Relaxed structures: Zr3AlS

In Zr3AlS, every S atom was replaced by Se or Te. Each began in the structure of Zr3AlS, and the atoms and the lattice relaxed within its symmetry.

Zr3AlS (Cmcm), relaxed in PBEsol (our DFT code):
{"group": "Cmcm", "cell": {"a": 3.537, "b": 11.816, "c": 9.373}, "sites": [["Al", "4c", 0, 0.2556, 0.25], ["S", "4a", 0, 0, 0], ["Zr", "4c", 0, 0.0579, 0.75], ["Zr", "8f", 0, 0.3556, 0.551]]}

Zr3AlS (Cmcm), relaxed in r2SCAN+SOC (our DFT code):
{"group": "Cmcm", "cell": {"a": 3.529, "b": 12.128, "c": 9.425}, "sites": [["Al", "4c", 0, 0.2578, 0.25], ["S", "4a", 0, 0, 0], ["Zr", "4c", 0, 0.0585, 0.75], ["Zr", "8f", 0, 0.354, 0.5519]]}

Zr3AlS (Cmcm), relaxed in HSE06 (our DFT code):
{"group": "Cmcm", "cell": {"a": 3.481, "b": 12.193, "c": 9.392}, "sites": [["Al", "4c", 0, 0.2591, 0.25], ["S", "4a", 0, 0, 0], ["Zr", "4c", 0, 0.0564, 0.75], ["Zr", "8f", 0, 0.3536, 0.5513]]}

Zr3AlS (Cmcm), relaxed in HSEsol (our DFT code):
{"group": "Cmcm", "cell": {"a": 3.47, "b": 12.051, "c": 9.344}, "sites": [["Al", "4c", 0, 0.2581, 0.25], ["S", "4a", 0, 0, 0], ["Zr", "4c", 0, 0.0565, 0.75], ["Zr", "8f", 0, 0.3543, 0.551]]}

Zr3AlS (Cmcm), relaxed in LDA (CP2K):
{"group": "Cmcm", "cell": {"a": 3.521, "b": 11.682, "c": 9.28}, "sites": [["Al", "4c", 0, 0.2562, 0.25], ["S", "4a", 0, 0, 0], ["Zr", "4c", 0, 0.0589, 0.75], ["Zr", "8f", 0, 0.3556, 0.5523]]}

Zr3AlSe (Cmcm), relaxed in PBEsol (our DFT code):
{"group": "Cmcm", "cell": {"a": 3.454, "b": 12.666, "c": 9.548}, "sites": [["Al", "4c", 0, 0.262, 0.25], ["Se", "4a", 0, 0, 0], ["Zr", "4c", 0, 0.0633, 0.75], ["Zr", "8f", 0, 0.3443, 0.5527]]}

Zr3AlSe (Cmcm), relaxed in HSE06 (our DFT code):
{"group": "Cmcm", "cell": {"a": 3.452, "b": 12.881, "c": 9.567}, "sites": [["Al", "4c", 0, 0.2628, 0.25], ["Se", "4a", 0, 0, 0], ["Zr", "4c", 0, 0.063, 0.75], ["Zr", "8f", 0, 0.3437, 0.5526]]}

Zr3AlSe (Cmcm), relaxed in HSEsol (our DFT code):
{"group": "Cmcm", "cell": {"a": 3.433, "b": 12.752, "c": 9.515}, "sites": [["Al", "4c", 0, 0.2623, 0.25], ["Se", "4a", 0, 0, 0], ["Zr", "4c", 0, 0.0627, 0.75], ["Zr", "8f", 0, 0.3442, 0.5523]]}

Zr3AlTe (Cmcm), relaxed in PBEsol (our DFT code):
{"group": "Cmcm", "cell": {"a": 4.114, "b": 12.953, "c": 8.822}, "sites": [["Al", "4c", 0, 0.2176, 0.25], ["Te", "4a", 0, 0, 0], ["Zr", "4c", 0, 0.1428, 0.75], ["Zr", "8f", 0, 0.3414, 0.5304]]}

Zr3AlTe (Cmcm), relaxed in r2SCAN+SOC (our DFT code):
{"group": "Cmcm", "cell": {"a": 4.115, "b": 13.47, "c": 8.842}, "sites": [["Al", "4c", 0, 0.2254, 0.25], ["Te", "4a", 0, 0, 0], ["Zr", "4c", 0, 0.1417, 0.75], ["Zr", "8f", 0, 0.3397, 0.533]]}

Zr3AlTe (Cmcm), relaxed in HSE06 (our DFT code):
{"group": "Cmcm", "cell": {"a": 4.158, "b": 13.13, "c": 8.841}, "sites": [["Al", "4c", 0, 0.2221, 0.25], ["Te", "4a", 0, 0, 0], ["Zr", "4c", 0, 0.1442, 0.75], ["Zr", "8f", 0, 0.341, 0.5312]]}

Zr3AlTe (Cmcm), relaxed in HSEsol (our DFT code):
{"group": "Cmcm", "cell": {"a": 4.141, "b": 12.893, "c": 8.807}, "sites": [["Al", "4c", 0, 0.2201, 0.25], ["Te", "4a", 0, 0, 0], ["Zr", "4c", 0, 0.1436, 0.75], ["Zr", "8f", 0, 0.342, 0.5307]]}

Zr3AlTe (Cmcm), relaxed in LDA (CP2K):
{"group": "Cmcm", "cell": {"a": 4.041, "b": 13.054, "c": 8.742}, "sites": [["Al", "4c", 0, 0.2199, 0.25], ["Te", "4a", 0, 0, 0], ["Zr", "4c", 0, 0.142, 0.75], ["Zr", "8f", 0, 0.3403, 0.5306]]}

Zr3AlSe (Cmcm), held on the lattice of Zr3AlS, relaxed in r2SCAN (our DFT code):
{"group": "Cmcm", "cell": {"a": 3.529, "b": 12.129, "c": 9.425}, "sites": [["Al", "4c", 0, 0.2576, 0.25], ["Se", "4a", 0, 0, 0], ["Zr", "4c", 0, 0.0667, 0.75], ["Zr", "8f", 0, 0.3465, 0.5547]]}

Zr3AlSe (Cmcm), held on the lattice of Zr3AlS, relaxed in PBEsol (our DFT code):
{"group": "Cmcm", "cell": {"a": 3.534, "b": 11.827, "c": 9.371}, "sites": [["Al", "4c", 0, 0.2555, 0.25], ["Se", "4a", 0, 0, 0], ["Zr", "4c", 0, 0.0668, 0.75], ["Zr", "8f", 0, 0.3473, 0.5542]]}

Zr3AlSe (Cmcm), held on the lattice of Zr3AlS, relaxed in HSE06 (our DFT code):
{"group": "Cmcm", "cell": {"a": 3.482, "b": 12.188, "c": 9.393}, "sites": [["Al", "4c", 0, 0.2583, 0.25], ["Se", "4a", 0, 0, 0], ["Zr", "4c", 0, 0.0648, 0.75], ["Zr", "8f", 0, 0.3461, 0.5538]]}

Zr3AlSe (Cmcm), held on the lattice of Zr3AlS, relaxed in HSEsol (our DFT code):
{"group": "Cmcm", "cell": {"a": 3.47, "b": 12.049, "c": 9.346}, "sites": [["Al", "4c", 0, 0.2573, 0.25], ["Se", "4a", 0, 0, 0], ["Zr", "4c", 0, 0.0649, 0.75], ["Zr", "8f", 0, 0.3467, 0.5532]]}
